Relaxed point defects in CdSiN2 (Pna21)

Each is one defect in a periodic cell, named by the atoms that it adds and removes. Nearby atoms may have rearranged, and its site needn't be the most stable one. Unless it was free, the lattice is the bulk crystal's, which may come from another functional.

Cr in place of one Cd atom (Cd15CrN32Si16, charge +4, atomic moments summing to 1.8 μB), loosely relaxed in r2SCAN:
64
Lattice="-5.3795 -6.7143 5.2497 5.3795 -6.7143 5.2497 -5.3795 6.7143 5.2497" pbc="T T T"
N -2.017 2.24 2.247
Cd -0.43 -0.843 2.652
N -0.222 -3.908 4.346
N -2.898 0.554 4.376
N -3.372 -2.207 4.839
N -0.682 -1.139 4.868
Cr -4.862 -5.875 5.198
Cd 3.079 -4.201 5.247
Cd -2.274 -4.142 5.246
Si 0.315 -2.527 5.245
Cd -5.001 0.853 5.208
Cd 0.389 -5.881 5.273
Si -5.016 -2.538 5.284
Si -2.368 -0.835 5.275
Cd -2.221 2.514 5.259
Si -5.003 4.246 5.294
N -2.475 -7.296 6.984
N 2.906 -7.203 7
N -5.159 -2.778 6.982
N 0.197 -2.83 6.959
N -2.49 -0.535 6.987
N -5.212 3.913 6.979
N -4.668 -5.521 7.078
N -4.707 1.163 7.447
N -2.025 -4.492 7.475
N -2.01 2.226 7.538
N 0.667 -5.545 7.558
N -7.427 2.183 7.557
Cd 2.29 -9.227 7.845
Si -2.981 -5.891 7.818
Si -5.728 -4.15 7.823
Cd -0.432 -0.854 7.846
Cd -3.107 -9.263 7.882
Cd -0.384 -7.572 7.861
Si 2.361 -5.836 7.923
Si -0.364 -4.169 7.907
Cd -3.089 -2.51 7.903
Cd -5.777 -0.793 7.854
Si -3.039 0.844 7.885
Si -5.733 2.511 7.882
N -2.947 -6.207 9.534
N -5.491 -3.913 9.533
N -0.276 -3.768 9.601
N -2.918 0.558 9.6
N -0.056 -10.861 9.72
N -8.547 0.493 9.69
N -3.376 -8.963 10.14
N -0.704 -7.945 10.077
N -8.715 -2.254 10.12
N -6.062 -1.137 10.099
N -3.293 -2.179 10.154
N -0.503 -0.842 10.235
Si -2.372 -7.57 10.489
Cd -4.992 -5.89 10.483
Cd -2.31 -4.225 10.507
Si -5.004 -2.52 10.497
Si -2.349 -0.752 10.543
Si -7.729 -0.904 10.553
N -2.495 -7.242 12.213
N -5.161 -2.868 12.222
N -4.741 -5.624 12.729
Cd -3.096 -9.225 13.119
Si -3.079 -5.89 13.11
Si -5.706 -4.248 13.13

Cr in place of one Cd atom (Cd15CrN32Si16, charge -2), loosely relaxed in r2SCAN:
64
Lattice="-5.3795 -6.7143 5.2497 5.3795 -6.7143 5.2497 -5.3795 6.7143 5.2497" pbc="T T T"
N -1.99 2.223 2.257
Cd -0.365 -0.764 2.554
N -0.245 -3.906 4.377
N -2.863 0.566 4.359
N -3.384 -2.135 4.849
Cr -4.863 -5.716 4.919
N -0.68 -1.15 4.851
Cd -4.965 0.833 5.246
Cd -2.213 2.528 5.239
Cd 0.414 -5.887 5.255
Cd -2.385 -4.217 5.256
Cd 3.167 -4.207 5.252
Si -5.03 -2.489 5.259
Si 0.308 -2.529 5.272
Si -2.344 -0.813 5.261
Si -5.044 4.211 5.29
N -2.46 -7.27 6.97
N 2.885 -7.235 6.99
N -5.174 -2.795 6.958
N 0.19 -2.817 6.989
N -2.471 -0.514 6.974
N -5.209 3.884 6.997
N -4.675 -5.555 7.293
N 0.697 -5.552 7.509
N -1.989 -4.521 7.515
N -4.684 1.157 7.508
N -7.388 2.175 7.502
N -1.996 2.222 7.512
Si -3.037 -5.884 7.828
Si -5.668 -4.213 7.823
Cd -3.108 -9.249 7.872
Cd 2.313 -9.247 7.872
Cd -0.379 -7.554 7.851
Si 2.376 -5.857 7.899
Si -0.328 -4.192 7.906
Cd -3.075 -2.528 7.862
Cd -5.79 -0.822 7.855
Cd -0.407 -0.843 7.936
Si -3.005 0.845 7.9
Si -5.722 2.51 7.912
N -0.102 -10.61 9.601
N -2.946 -6.211 9.555
N -5.485 -3.908 9.551
N -0.206 -3.871 9.617
N -8.33 0.439 9.587
N -2.875 0.53 9.605
N -3.387 -8.96 10.118
N -0.708 -7.868 10.091
N -8.731 -2.266 10.15
N -3.324 -2.193 10.118
N -6.052 -1.164 10.101
N -0.61 -1.073 10.18
Si -2.386 -7.571 10.48
Cd -4.987 -5.901 10.527
Cd -2.295 -4.221 10.481
Si -5.006 -2.523 10.487
Si -7.737 -0.879 10.517
Si -2.307 -0.816 10.536
N -2.511 -7.246 12.187
N -5.159 -2.851 12.193
N -4.709 -5.581 12.827
Cd -3.09 -9.235 13.125
Si -3.024 -5.904 13.146
Si -5.701 -4.19 13.146

Cr in place of one Cd atom (Cd15CrN32Si16, charge +3, atomic moments summing to 1 μB), loosely relaxed in r2SCAN:
64
Lattice="-5.3795 -6.7143 5.2497 5.3795 -6.7143 5.2497 -5.3795 6.7143 5.2497" pbc="T T T"
N -2.01 2.233 2.246
Cd -0.428 -0.836 2.655
N -0.218 -3.897 4.358
N -2.897 0.561 4.376
N -3.373 -2.203 4.843
N -0.683 -1.134 4.859
Cr -4.863 -5.877 5.194
Cd -2.269 -4.135 5.249
Cd -4.994 0.852 5.22
Cd 0.394 -5.864 5.276
Cd 3.067 -4.184 5.253
Si -5.016 -2.535 5.286
Si 0.324 -2.516 5.264
Si -2.367 -0.825 5.272
Cd -2.213 2.511 5.257
Si -4.997 4.234 5.293
N -2.471 -7.292 6.987
N 2.898 -7.204 7.001
N -5.159 -2.78 6.984
N 0.188 -2.8 6.977
N -2.504 -0.53 6.986
N -5.218 3.911 6.978
N -4.666 -5.528 7.089
N 0.663 -5.549 7.535
N -2.019 -4.492 7.469
N -4.708 1.169 7.463
N -2.006 2.228 7.534
N -7.427 2.186 7.565
Si -2.975 -5.887 7.822
Si -5.726 -4.154 7.824
Cd -0.439 -0.852 7.842
Cd -3.112 -9.256 7.889
Cd 2.293 -9.226 7.853
Cd -0.372 -7.56 7.862
Si 2.345 -5.833 7.922
Si -0.349 -4.159 7.897
Cd -3.08 -2.511 7.9
Cd -5.781 -0.796 7.854
Si -3.038 0.851 7.886
Si -5.732 2.516 7.896
N -2.932 -6.195 9.542
N -5.479 -3.913 9.535
N -0.264 -3.777 9.604
N -2.905 0.567 9.602
N -0.055 -10.857 9.719
N -8.537 0.494 9.691
N -3.376 -8.952 10.116
N -0.702 -7.945 10.075
N -8.708 -2.254 10.124
N -6.057 -1.136 10.102
N -3.291 -2.175 10.155
N -0.5 -0.843 10.238
Si -2.372 -7.575 10.488
Cd -4.986 -5.897 10.485
Cd -2.297 -4.221 10.511
Si -5.001 -2.519 10.501
Si -2.35 -0.746 10.545
Si -7.724 -0.901 10.557
N -2.494 -7.244 12.216
N -5.159 -2.867 12.224
N -4.737 -5.62 12.735
Cd -3.106 -9.232 13.109
Si -3.074 -5.894 13.112
Si -5.706 -4.245 13.13

Cr in place of one Cd atom (Cd39CrN80Si40, charge +2, atomic moments summing to 1.8 μB), loosely relaxed in r2SCAN:
160
Lattice="0 13.4287 0 5.3795 6.7143 -10.4993 -10.7589 6.7143 -5.2497" pbc="T T T"
N -2.483 12.86 -14.017
N -5.162 17.338 -14.013
N -2.495 19.598 -14.031
N -5.195 24.061 -14.024
N -4.682 14.586 -13.845
N -1.998 15.634 -13.522
N -4.707 21.294 -13.538
N -2.019 22.347 -13.519
Si -3.002 14.258 -13.17
Si -5.723 15.955 -13.174
Cd -3.093 10.872 -13.108
Cd -5.782 12.605 -13.105
Cd -0.384 12.602 -13.12
Si -0.313 15.95 -13.108
Cd -3.068 17.619 -13.118
Cd -5.776 19.323 -13.121
Cd -0.401 19.323 -13.136
Si -3.029 20.972 -13.122
Si -5.719 22.664 -13.12
Si -0.343 22.672 -13.119
N -2.951 13.958 -11.457
N -5.524 16.201 -11.464
N -0.215 9.545 -11.407
N 2.526 13.951 -11.398
N -0.162 16.261 -11.398
N -2.891 20.664 -11.41
N 2.487 20.697 -11.39
N -5.581 22.956 -11.405
N -3.373 11.209 -10.883
N 2.005 11.203 -10.892
N -6.057 12.284 -10.89
N -0.685 12.302 -10.892
N -3.34 17.911 -10.891
N 2.081 17.959 -10.873
N -6.048 18.966 -10.885
N -0.652 19.002 -10.889
Cd -2.294 9.227 -10.502
Cd 3.062 9.249 -10.504
Si -5.051 10.899 -10.489
Si 0.317 10.914 -10.489
Si -7.742 12.589 -10.482
Si -2.374 12.596 -10.508
Si 3.031 12.562 -10.49
Cd -4.989 14.25 -10.473
Cd 0.43 14.262 -10.498
Cd -7.642 15.948 -10.522
Cd -2.26 15.931 -10.517
Cd 3.094 15.948 -10.489
Si -5.019 17.593 -10.514
Si 0.373 17.639 -10.481
Si -7.724 19.29 -10.475
Si -2.339 19.297 -10.491
Si 3.037 19.366 -10.455
Cd -4.967 20.961 -10.512
Cd 0.381 20.988 -10.5
Cd -7.656 22.651 -10.488
N 2.905 6.188 -8.751
N -5.209 10.593 -8.778
N 0.194 10.611 -8.776
N -7.879 12.891 -8.772
N -2.506 12.907 -8.796
N 2.91 12.887 -8.779
N -5.177 17.294 -8.804
N 0.225 17.321 -8.77
N -2.48 19.603 -8.779
N -7.869 19.591 -8.742
N -4.703 7.847 -8.264
N 0.671 7.861 -8.259
N -2.02 8.93 -8.263
N 3.363 8.925 -8.271
N -4.708 14.567 -8.252
N -7.396 15.631 -8.27
N -2.006 15.644 -8.269
N 3.363 15.641 -8.255
N -7.409 8.886 -8.191
N 0.683 14.564 -8.249
Si -3.018 7.547 -7.866
Si 2.344 7.556 -7.85
Si -5.711 9.215 -7.854
Si -0.342 9.237 -7.862
Cd -8.452 10.902 -7.889
Cd -3.102 10.907 -7.894
Cd 2.273 10.914 -7.873
Cd -5.785 12.592 -7.876
Cd -0.423 12.598 -7.892
Si -8.413 14.264 -7.862
Si -3.023 14.273 -7.864
Si 2.365 14.257 -7.858
Si -5.718 15.942 -7.868
Si -0.325 15.948 -7.859
Cd -8.468 17.586 -7.887
Cd -3.09 17.611 -7.889
Cd 2.291 17.614 -7.857
Cd -5.755 19.292 -7.915
Cd -0.4 19.306 -7.863
Si -8.445 20.961 -7.873
N -2.873 7.249 -6.152
N -5.591 16.269 -6.161
N -8.52 7.231 -6.055
N 2.482 7.249 -6.142
N -5.574 9.529 -6.143
N -0.197 9.534 -6.149
N -8.295 13.951 -6.149
N -2.882 13.973 -6.149
N 2.505 13.952 -6.138
N -0.203 16.246 -6.137
N -6.08 19.041 -5.663
N 2.021 4.482 -5.607
N -0.664 5.557 -5.608
N -8.735 11.188 -5.643
N -3.364 11.221 -5.641
N 2.025 11.204 -5.625
N -6.059 12.285 -5.638
N -0.673 12.283 -5.636
N -8.721 17.907 -5.634
N -3.375 17.94 -5.642
Cr -10.266 7.538 -5.309
Cd -2.283 9.246 -5.258
Cd -7.627 9.262 -5.252
Cd 0.401 14.247 -5.292
Cd -10.382 14.257 -5.282
Cd -4.972 14.269 -5.263
Cd -7.655 15.922 -5.254
Si -5.059 17.643 -5.253
Si 0.339 4.177 -5.208
Si -2.349 5.875 -5.237
Cd -4.943 7.548 -5.246
Cd 0.397 7.55 -5.242
Si -10.388 10.866 -5.211
Si -5.039 10.916 -5.237
Si 0.338 10.907 -5.244
Si -7.738 12.584 -5.24
Si -2.354 12.595 -5.241
Cd -2.294 15.965 -5.246
Si -10.386 17.663 -5.218
Si -7.74 19.262 -5.203
N 0.214 3.854 -3.479
N -2.486 6.179 -3.526
N -5.176 10.611 -3.526
N 0.201 10.618 -3.526
N -2.494 12.903 -3.522
N -5.201 17.336 -3.541
N -4.694 7.854 -3.004
N 0.662 7.873 -2.981
N -2.02 8.938 -3.008
N 0.65 14.523 -3.011
N -4.703 14.589 -3.016
N -2.01 15.652 -2.965
Cd -0.43 12.568 -2.655
Si -0.326 2.466 -2.606
Cd -3.109 4.2 -2.645
Cd -0.401 5.881 -2.644
Si -3.011 7.552 -2.61
Si -0.348 9.257 -2.61
Cd -3.1 10.905 -2.626
Si -3.034 14.273 -2.605
N -0.234 9.632 -0.904
N -0.072 2.585 -0.795
N -0.684 5.462 -0.42
N -0.524 12.54 -0.302

Cr in place of one Cd atom (Cd39CrN80Si40, atomic moments summing to 3.3 μB), relaxed in r2SCAN:
160
Lattice="0 13.4287 0 5.3795 6.7143 -10.4993 -10.7589 6.7143 -5.2497" pbc="T T T"
N -2.492 12.885 -14.032
N -5.175 17.337 -14.019
N -2.479 19.609 -14.021
N -5.175 24.031 -14.014
N -4.72 14.579 -13.643
N -2.015 15.639 -13.517
N -4.699 21.284 -13.511
N -2.008 22.354 -13.507
Si -3.047 14.267 -13.153
Cd -3.089 10.898 -13.128
Cd -5.765 12.617 -13.149
Cd -0.413 12.605 -13.136
Si -5.71 15.943 -13.141
Si -0.335 15.949 -13.114
Cd -3.084 17.616 -13.133
Cd -5.78 19.315 -13.127
Cd -0.396 19.318 -13.127
Si -3.019 20.979 -13.109
Si -5.711 22.658 -13.107
Si -0.33 22.665 -13.11
N -0.199 9.538 -11.398
N -2.919 13.961 -11.43
N 2.496 13.957 -11.399
N -5.557 16.235 -11.421
N -0.187 16.258 -11.401
N -2.885 20.675 -11.397
N 2.512 20.677 -11.393
N -5.58 22.958 -11.394
N -3.365 11.211 -10.884
N 2.022 11.203 -10.879
N -6.054 12.283 -10.894
N -0.676 12.29 -10.891
N -3.352 17.926 -10.887
N 2.046 17.938 -10.879
N -6.052 18.99 -10.886
N -0.658 19.005 -10.881
Cd -2.282 9.238 -10.502
Cd 3.133 9.235 -10.5
Si -5.047 10.907 -10.488
Si 0.335 10.911 -10.486
Si -7.732 12.589 -10.485
Si -2.362 12.596 -10.502
Si 3.03 12.582 -10.487
Cd -4.982 14.255 -10.499
Cd 0.41 14.262 -10.505
Cd -2.279 15.942 -10.517
Cd 3.097 15.948 -10.498
Cd -7.65 15.955 -10.513
Si -5.035 17.614 -10.498
Si 0.355 17.63 -10.485
Si -7.732 19.299 -10.484
Si -2.344 19.303 -10.485
Si 3.056 19.317 -10.466
Cd -4.97 20.968 -10.502
Cd 0.42 20.982 -10.501
Cd -7.663 22.661 -10.496
N 2.89 6.182 -8.76
N -5.187 10.605 -8.774
N 0.196 10.61 -8.773
N -7.867 12.895 -8.772
N -2.492 12.901 -8.787
N 2.894 12.893 -8.776
N -5.174 17.316 -8.784
N 0.214 17.323 -8.773
N -7.871 19.602 -8.772
N -2.483 19.608 -8.772
N -4.704 7.857 -8.257
N 0.674 7.861 -8.256
N -2.017 8.931 -8.258
N 3.358 8.936 -8.253
N -4.702 14.573 -8.259
N 0.677 14.572 -8.259
N -7.39 15.641 -8.265
N -2.01 15.646 -8.266
N 3.368 15.639 -8.256
N -7.401 8.915 -8.248
Si -3.023 7.552 -7.86
Si 2.354 7.557 -7.854
Si -5.719 9.23 -7.857
Si -0.337 9.236 -7.859
Cd -8.458 10.903 -7.872
Cd -3.097 10.908 -7.885
Cd 2.283 10.906 -7.879
Cd -5.78 12.6 -7.879
Cd -0.409 12.601 -7.884
Si -8.402 14.269 -7.861
Si -3.021 14.271 -7.865
Si 2.357 14.264 -7.86
Si -5.711 15.949 -7.865
Si -0.33 15.951 -7.861
Cd -8.47 17.61 -7.878
Cd -3.092 17.616 -7.882
Cd 2.298 17.616 -7.87
Cd -5.781 19.307 -7.889
Cd -0.398 19.312 -7.875
Si -8.414 20.967 -7.85
N -5.576 16.256 -6.153
N -8.357 7.232 -6.14
N 2.488 7.25 -6.143
N -2.888 7.25 -6.147
N -5.592 9.538 -6.145
N -0.202 9.538 -6.146
N -8.268 13.965 -6.148
N -2.882 13.968 -6.15
N 2.489 13.958 -6.146
N -0.2 16.25 -6.145
N 2.018 4.496 -5.627
N -0.671 5.568 -5.626
N -8.729 11.219 -5.63
N -3.363 11.217 -5.635
N 2.017 11.209 -5.632
N -6.046 12.294 -5.633
N -0.672 12.285 -5.639
N -8.731 17.906 -5.633
N -3.366 17.933 -5.636
N -6.064 19.012 -5.644
Cr -10.411 7.557 -5.317
Cd -4.977 7.551 -5.255
Cd -7.699 9.209 -5.264
Cd -2.287 9.241 -5.253
Cd -10.356 14.26 -5.258
Cd -4.967 14.267 -5.252
Cd 0.401 14.256 -5.253
Cd -7.656 15.946 -5.251
Si 0.338 4.191 -5.227
Si -2.353 5.877 -5.235
Cd 0.404 7.549 -5.25
Si -10.403 10.903 -5.23
Si -5.046 10.911 -5.236
Si 0.336 10.911 -5.235
Si -7.726 12.594 -5.234
Si -2.35 12.592 -5.236
Cd -2.283 15.959 -5.242
Si -10.408 17.63 -5.222
Si -5.05 17.634 -5.241
Si -7.755 19.306 -5.244
N 0.212 3.886 -3.51
N -2.486 6.18 -3.523
N -5.176 10.61 -3.523
N 0.197 10.614 -3.52
N -2.478 12.899 -3.521
N -5.181 17.326 -3.527
N -4.703 7.859 -3.01
N 0.676 7.865 -3.004
N -2.015 8.93 -3.008
N -4.69 14.579 -3.006
N 0.664 14.557 -3.002
N -2.001 15.655 -2.984
Si -0.315 2.514 -2.592
Cd -3.099 4.194 -2.628
Cd -0.399 5.886 -2.633
Si -3.023 7.552 -2.611
Si -0.337 9.24 -2.607
Cd -3.093 10.905 -2.629
Cd -0.403 12.587 -2.598
Si -3.011 14.271 -2.604
N -0.111 2.758 -0.857
N -0.209 9.556 -0.896
N -0.672 5.549 -0.397
N -0.603 12.352 -0.321

Cr in place of one Cd atom (Cd39CrN80Si40, charge +1, atomic moments summing to 2.6 μB), relaxed in r2SCAN:
160
Lattice="0 13.4287 0 5.3795 6.7143 -10.4993 -10.7589 6.7143 -5.2497" pbc="T T T"
N -2.492 12.865 -14.023
N -5.173 17.354 -14.023
N -2.487 19.606 -14.027
N -5.188 24.038 -14.016
N -4.705 14.584 -13.799
N -2.014 15.634 -13.525
N -4.704 21.288 -13.517
N -2.014 22.352 -13.511
Si -3.039 14.262 -13.178
Si -5.707 15.952 -13.18
Cd -3.098 10.879 -13.115
Cd -5.762 12.621 -13.144
Cd -0.406 12.606 -13.129
Si -0.332 15.949 -13.115
Cd -3.079 17.621 -13.129
Cd -5.789 19.326 -13.121
Cd -0.401 19.32 -13.131
Si -3.024 20.977 -13.114
Si -5.72 22.658 -13.109
Si -0.337 22.67 -13.116
N -2.952 13.963 -11.456
N -5.536 16.213 -11.461
N -0.205 9.544 -11.404
N 2.494 13.959 -11.398
N -0.183 16.26 -11.403
N -2.888 20.67 -11.403
N 2.525 20.688 -11.391
N -5.589 22.954 -11.395
N -3.376 11.209 -10.883
N 2.008 11.211 -10.887
N -6.058 12.283 -10.903
N -0.689 12.298 -10.895
N -3.353 17.922 -10.893
N 2.059 17.945 -10.881
N -6.062 18.98 -10.882
N -0.656 19.007 -10.883
Cd -2.287 9.234 -10.505
Cd 3.083 9.262 -10.505
Si -5.056 10.902 -10.489
Si 0.32 10.918 -10.488
Si -7.738 12.589 -10.491
Si -2.378 12.6 -10.514
Si 3.025 12.584 -10.488
Cd -4.994 14.251 -10.488
Cd 0.407 14.264 -10.499
Cd -2.278 15.937 -10.521
Cd 3.091 15.944 -10.491
Cd -7.643 15.952 -10.524
Si -5.035 17.602 -10.517
Si 0.36 17.633 -10.486
Si -7.74 19.296 -10.471
Si -2.344 19.301 -10.488
Si 3.057 19.327 -10.465
Cd -4.969 20.963 -10.507
Cd 0.408 20.985 -10.508
Cd -7.666 22.658 -10.488
N 2.902 6.183 -8.762
N -5.209 10.596 -8.775
N 0.192 10.613 -8.775
N -7.87 12.895 -8.779
N -2.504 12.906 -8.799
N 2.891 12.892 -8.775
N -5.18 17.306 -8.803
N 0.217 17.321 -8.773
N -2.486 19.607 -8.776
N -7.89 19.6 -8.746
N -4.709 7.852 -8.261
N 0.678 7.861 -8.264
N -2.019 8.932 -8.263
N 3.367 8.933 -8.276
N -4.71 14.571 -8.261
N 0.672 14.568 -8.252
N -7.394 15.635 -8.275
N -2.014 15.648 -8.269
N 3.361 15.637 -8.252
N -7.42 8.895 -8.209
Si -3.024 7.553 -7.865
Si 2.355 7.557 -7.861
Si -5.726 9.219 -7.855
Si -0.338 9.235 -7.865
Cd -8.457 10.911 -7.881
Cd -3.105 10.909 -7.895
Cd 2.274 10.91 -7.875
Cd -5.783 12.598 -7.88
Cd -0.423 12.601 -7.886
Si -8.408 14.267 -7.866
Si -3.027 14.273 -7.87
Si 2.351 14.261 -7.854
Si -5.717 15.948 -7.872
Si -0.333 15.949 -7.862
Cd -8.475 17.589 -7.88
Cd -3.097 17.615 -7.889
Cd 2.295 17.615 -7.866
Cd -5.772 19.297 -7.912
Cd -0.401 19.311 -7.875
Si -8.443 20.961 -7.838
N -2.886 7.252 -6.152
N 2.487 7.251 -6.151
N -0.202 9.537 -6.152
N -8.279 13.961 -6.153
N -2.888 13.972 -6.154
N -5.587 16.265 -6.163
N -8.468 7.235 -6.072
N -5.59 9.534 -6.144
N 2.482 13.957 -6.133
N -0.205 16.242 -6.139
N -6.087 19.032 -5.663
N 2.015 4.49 -5.621
N -0.673 5.562 -5.623
N -8.737 11.215 -5.639
N -3.365 11.219 -5.642
N 2.017 11.205 -5.626
N -6.051 12.293 -5.637
N -0.676 12.287 -5.634
N -8.731 17.897 -5.631
N -3.381 17.942 -5.643
Cr -10.352 7.57 -5.404
Cd 0.401 7.549 -5.254
Cd -4.962 7.551 -5.252
Cd -7.666 9.245 -5.258
Cd -2.287 9.243 -5.259
Cd -10.365 14.265 -5.263
Cd -4.972 14.273 -5.256
Cd 0.39 14.252 -5.252
Cd -7.655 15.931 -5.251
Cd -2.299 15.967 -5.251
Si -5.065 17.644 -5.252
Si 0.334 4.185 -5.224
Si -2.356 5.878 -5.239
Si -10.404 10.912 -5.226
Si -5.045 10.914 -5.239
Si 0.332 10.908 -5.24
Si -7.731 12.594 -5.239
Si -2.358 12.596 -5.241
Si -10.405 17.634 -5.22
Si -7.763 19.278 -5.22
N 0.214 3.874 -3.5
N -2.489 6.183 -3.526
N -5.182 10.611 -3.526
N 0.197 10.606 -3.525
N -2.491 12.905 -3.524
N -5.199 17.333 -3.539
N -4.705 7.858 -3.011
N 0.668 7.864 -3.003
N -2.02 8.932 -3.01
N -4.694 14.583 -3.005
N -2.014 15.667 -2.977
N 0.631 14.536 -2.941
Si -0.336 2.516 -2.591
Cd -3.119 4.208 -2.64
Cd -0.406 5.89 -2.641
Si -3.025 7.554 -2.612
Si -0.344 9.239 -2.608
Cd -3.104 10.901 -2.633
Cd -0.439 12.547 -2.625
Si -3.018 14.277 -2.605
N -0.224 9.576 -0.898
N -0.109 2.724 -0.83
N -0.68 5.536 -0.409
N -0.563 12.408 -0.318

Cr in place of one Cd atom (Cd15CrN32Si16, charge +2, atomic moments summing to 1.8 μB), relaxed in HSE06:
64
Lattice="-5.3795 -6.7143 5.2497 5.3795 -6.7143 5.2497 -5.3795 6.7143 5.2497" pbc="T T T"
N -2.007 2.223 2.239
Cd -0.428 -0.822 2.634
N -0.22 -3.905 4.36
N -2.897 0.56 4.373
N -3.369 -2.216 4.85
N -0.682 -1.132 4.853
Cr -4.868 -5.894 5.205
Cd -2.269 -4.148 5.249
Cd -4.98 0.848 5.223
Cd 0.412 -5.871 5.271
Cd 3.089 -4.186 5.252
Si -5.02 -2.546 5.279
Si 0.319 -2.519 5.261
Si -2.368 -0.83 5.265
Cd -2.22 2.515 5.251
Si -5.015 4.236 5.288
N -2.48 -7.284 6.979
N 2.887 -7.225 7.003
N -5.171 -2.788 6.978
N 0.185 -2.799 6.978
N -2.501 -0.531 6.982
N -5.224 3.917 6.98
N -4.678 -5.558 7.156
N 0.663 -5.552 7.525
N -2.022 -4.488 7.475
N -4.709 1.157 7.47
N -7.42 2.191 7.547
N -2.006 2.231 7.527
Si -2.994 -5.882 7.828
Si -5.713 -4.174 7.824
Cd -5.785 -0.81 7.848
Cd -0.442 -0.846 7.847
Cd -3.126 -9.254 7.88
Cd 2.286 -9.226 7.859
Cd -0.391 -7.553 7.86
Si 2.347 -5.851 7.911
Si -0.349 -4.167 7.893
Cd -3.1 -2.513 7.89
Si -3.034 0.851 7.888
Si -5.728 2.517 7.891
N -5.492 -3.918 9.541
N -2.928 -6.195 9.55
N -0.26 -3.794 9.604
N -2.894 0.565 9.606
N -0.066 -10.844 9.696
N -8.517 0.511 9.69
N -3.377 -8.957 10.115
N -0.7 -7.939 10.076
N -8.722 -2.254 10.12
N -3.304 -2.18 10.138
N -6.064 -1.134 10.098
N -0.523 -0.866 10.206
Si -2.373 -7.577 10.491
Cd -4.978 -5.901 10.492
Cd -2.293 -4.214 10.51
Si -5.01 -2.519 10.497
Si -7.736 -0.895 10.545
Si -2.349 -0.763 10.548
N -2.498 -7.25 12.222
N -5.169 -2.853 12.224
N -4.73 -5.616 12.733
Cd -3.11 -9.245 13.108
Si -3.068 -5.887 13.116
Si -5.7 -4.239 13.128

Cr in place of one Cd atom (Cd15CrN32Si16, charge +1, atomic moments summing to 2.6 μB), relaxed in HSE06:
64
Lattice="-5.3795 -6.7143 5.2497 5.3795 -6.7143 5.2497 -5.3795 6.7143 5.2497" pbc="T T T"
N -2.004 2.224 2.235
Cd -0.396 -0.803 2.605
N -0.216 -3.91 4.366
N -2.882 0.559 4.362
N -3.362 -2.199 4.858
N -0.67 -1.134 4.85
Cr -4.953 -5.859 5.111
Cd -2.29 -4.177 5.246
Cd -4.963 0.847 5.238
Cd -2.227 2.521 5.246
Cd 0.432 -5.884 5.255
Cd 3.11 -4.172 5.251
Si -5.03 -2.498 5.272
Si 0.323 -2.523 5.262
Si -2.351 -0.825 5.26
Si -5.03 4.202 5.283
N -2.487 -7.28 6.98
N 2.897 -7.238 6.991
N -5.18 -2.778 6.977
N 0.188 -2.815 6.979
N -2.484 -0.525 6.978
N -5.211 3.892 6.987
N -4.697 -5.557 7.208
N 0.675 -5.566 7.504
N -2.022 -4.498 7.478
N -4.699 1.144 7.495
N -7.416 2.19 7.534
N -2.006 2.24 7.519
Si -3.032 -5.878 7.826
Si -5.699 -4.186 7.825
Cd -3.129 -9.246 7.877
Cd 2.294 -9.227 7.867
Cd -0.406 -7.546 7.857
Si 2.359 -5.861 7.896
Si -0.345 -4.191 7.89
Cd -3.101 -2.517 7.871
Cd -0.441 -0.874 7.882
Cd -5.801 -0.813 7.854
Si -3.015 0.851 7.892
Si -5.725 2.509 7.9
N -2.952 -6.185 9.557
N -5.505 -3.918 9.552
N -0.236 -3.858 9.605
N -2.849 0.554 9.609
N -0.097 -10.695 9.665
N -8.459 0.512 9.674
N -3.371 -8.949 10.118
N -0.697 -7.868 10.095
N -8.728 -2.26 10.123
N -3.32 -2.193 10.122
N -6.069 -1.137 10.1
N -0.558 -1.012 10.188
Si -2.381 -7.553 10.495
Cd -4.987 -5.896 10.53
Cd -2.291 -4.215 10.501
Si -5.018 -2.517 10.491
Si -7.754 -0.877 10.531
Si -2.321 -0.809 10.535
N -2.519 -7.244 12.224
N -5.163 -2.837 12.215
N -4.745 -5.603 12.812
Cd -3.109 -9.246 13.115
Si -3.059 -5.888 13.154
Si -5.708 -4.191 13.15

Cr in place of one Cd atom (Cd15CrN32Si16, atomic moments summing to 3.4 μB), relaxed in HSE06:
64
Lattice="-5.3795 -6.7143 5.2497 5.3795 -6.7143 5.2497 -5.3795 6.7143 5.2497" pbc="T T T"
N -2.018 2.231 2.246
Cd -0.4 -0.808 2.594
N -0.219 -3.904 4.361
N -2.883 0.553 4.362
N -0.67 -1.135 4.85
N -3.356 -2.202 4.869
Cr -5.02 -5.873 5.174
Cd 0.424 -5.879 5.249
Cd -2.319 -4.216 5.234
Cd 3.14 -4.185 5.246
Cd -4.966 0.838 5.241
Si -5.032 -2.512 5.264
Si 0.322 -2.522 5.26
Si -2.345 -0.83 5.263
Cd -2.246 2.529 5.251
Si -5.037 4.201 5.274
N -2.497 -7.258 6.967
N 2.882 -7.241 6.987
N -5.184 -2.795 6.977
N 0.184 -2.811 6.978
N -2.476 -0.526 6.981
N -5.189 3.889 6.985
N -4.72 -5.562 7.371
N 0.672 -5.566 7.499
N -2.026 -4.495 7.483
N -4.695 1.141 7.495
N -7.4 2.206 7.497
N -2.003 2.234 7.514
Si -3.048 -5.873 7.849
Cd -3.113 -9.237 7.87
Cd 2.289 -9.233 7.875
Cd -0.421 -7.541 7.855
Si 2.355 -5.861 7.896
Si -5.707 -4.192 7.861
Si -0.347 -4.19 7.887
Cd -3.102 -2.516 7.867
Cd -5.801 -0.823 7.866
Cd -0.413 -0.838 7.899
Si -3.011 0.848 7.894
Si -5.718 2.512 7.894
N -0.112 -10.661 9.635
N -2.919 -6.188 9.573
N -5.543 -3.897 9.583
N -0.22 -3.876 9.603
N -8.351 0.513 9.602
N -2.864 0.545 9.609
N -3.368 -8.95 10.116
N -0.683 -7.864 10.096
N -8.734 -2.244 10.118
N -3.341 -2.205 10.118
N -6.057 -1.134 10.112
N -0.611 -1.076 10.176
Si -2.367 -7.56 10.495
Cd -4.975 -5.887 10.5
Cd -2.288 -4.206 10.492
Si -5.031 -2.512 10.506
Si -7.753 -0.845 10.504
Si -2.332 -0.826 10.529
N -2.499 -7.249 12.211
N -5.169 -2.822 12.226
N -4.717 -5.584 12.742
Cd -3.112 -9.236 13.113
Si -3.037 -5.884 13.139
Si -5.695 -4.195 13.147
